Relaxed structures: Fm-3m TbAs(100) on Fm-3m NdSb(100)

5 cells of TbAs(100) on 4 of NdSb(100), with [031] along [011]; the film is strained by −1.9% and −1.9% in the plane and +0.7% along its normal. The learned potential PET-MAD placed the film on the substrate, for up to three pairs of terminations. DFT then relaxed up to 6 Å on each side of the interface, with the rest of the substrate held and the rest of the film rigid, and the same atoms of each slab alone.

The interface (20 As, 16 Nd, 16 Sb and 20 Tb atoms), relaxed in r2SCAN+rVV10:
72
Lattice="9.0317 0 0 0 9.0317 0 0 0 35.84" pbc="T T F"
Sb 4.513 0.017 6.977
Sb 9.028 0.017 6.977
Sb 4.513 4.532 6.977
Sb 9.028 4.532 6.977
Nd 2.258 2.276 7.132
Nd 6.773 2.276 7.132
Nd 2.258 6.792 7.132
Nd 6.773 6.792 7.132
Nd 0 0.011 10.291
Nd 4.516 0.011 10.291
Sb 2.254 2.27 10.308
Sb 6.77 2.27 10.308
Nd 0 4.527 10.291
Nd 4.516 4.527 10.291
Sb 2.254 6.786 10.308
Sb 6.77 6.786 10.308
Sb 4.504 0.008 13.491
Sb 9.019 0.013 13.496
Nd 2.232 2.289 13.514
Nd 6.781 2.279 13.511
Sb 4.498 4.526 13.501
Sb 9.019 4.526 13.492
Nd 2.22 6.773 13.515
Nd 6.773 6.761 13.517
Nd 4.539 0.002 16.543
Nd 9.027 0.034 16.68
Sb 6.805 2.223 16.712
Sb 2.259 2.324 16.731
Nd 4.454 4.505 16.684
Nd 8.969 4.523 16.727
Sb 6.691 6.687 16.74
Sb 2.141 6.835 16.748
As 8.723 4.494 19.825
As 1.393 0.815 19.892
Tb 7.71 1.819 19.932
As 5.028 2.724 19.88
Tb 2.359 3.521 19.942
As 3.356 6.251 19.934
As 6.875 8.187 19.905
Tb 6.036 5.47 19.981
Tb 0.622 7.167 19.963
Tb 4.138 9.007 20.208
Tb 8.688 4.489 22.832
Tb 1.421 0.882 22.857
As 7.765 1.804 22.866
Tb 5.07 2.715 22.857
As 2.348 3.571 22.864
As 5.998 5.41 22.873
Tb 3.266 6.268 22.872
As 0.566 7.186 22.861
Tb 6.9 8.114 22.867
As 4.157 9.013 22.933
As 1.457 0.881 25.768
Tb 7.779 1.784 25.799
As 5.069 2.688 25.768
Tb 2.36 3.591 25.799
As 8.682 4.494 25.768
Tb 5.973 5.397 25.799
As 3.263 6.3 25.768
Tb 0.554 7.203 25.799
As 6.876 8.107 25.768
Tb 4.167 9.009 25.799
Tb 1.456 0.883 28.605
Tb 5.068 2.689 28.605
Tb 8.681 4.495 28.605
Tb 3.262 6.302 28.605
Tb 6.875 8.108 28.605
As 7.78 1.786 28.756
As 2.361 3.592 28.756
As 5.973 5.398 28.756
As 0.554 7.205 28.756
As 4.167 9.011 28.756

The strained slab of Fm-3m TbAs(100) alone (20 As and 20 Tb atoms), relaxed in r2SCAN+rVV10:
40
Lattice="9.0317 0 0 0 9.0317 0 0 0 22.4" pbc="T T F"
As 1.432 0.883 6.771
As 5.045 2.69 6.771
As 8.658 4.496 6.771
As 3.239 6.302 6.771
As 6.851 8.109 6.771
Tb 7.753 1.787 6.927
Tb 2.334 3.593 6.927
Tb 5.946 5.4 6.927
Tb 0.527 7.206 6.927
Tb 4.14 9.012 6.927
Tb 1.432 0.882 9.725
Tb 5.045 2.688 9.725
Tb 8.657 4.494 9.725
Tb 3.238 6.301 9.725
Tb 6.851 8.107 9.725
As 7.754 1.785 9.767
As 2.335 3.591 9.767
As 5.947 5.398 9.767
As 0.528 7.204 9.767
As 4.141 9.011 9.767
As 1.432 0.88 12.64
As 5.044 2.686 12.64
As 8.657 4.493 12.64
As 3.238 6.299 12.64
As 6.851 8.105 12.64
Tb 7.754 1.783 12.671
Tb 2.335 3.589 12.671
Tb 5.948 5.395 12.671
Tb 0.529 7.202 12.671
Tb 4.142 9.008 12.671
Tb 1.431 0.881 15.477
Tb 5.043 2.688 15.477
Tb 8.656 4.494 15.477
Tb 3.237 6.3 15.477
Tb 6.85 8.107 15.477
As 7.755 1.784 15.629
As 2.336 3.591 15.629
As 5.948 5.397 15.629
As 0.529 7.203 15.629
As 4.142 9.01 15.629
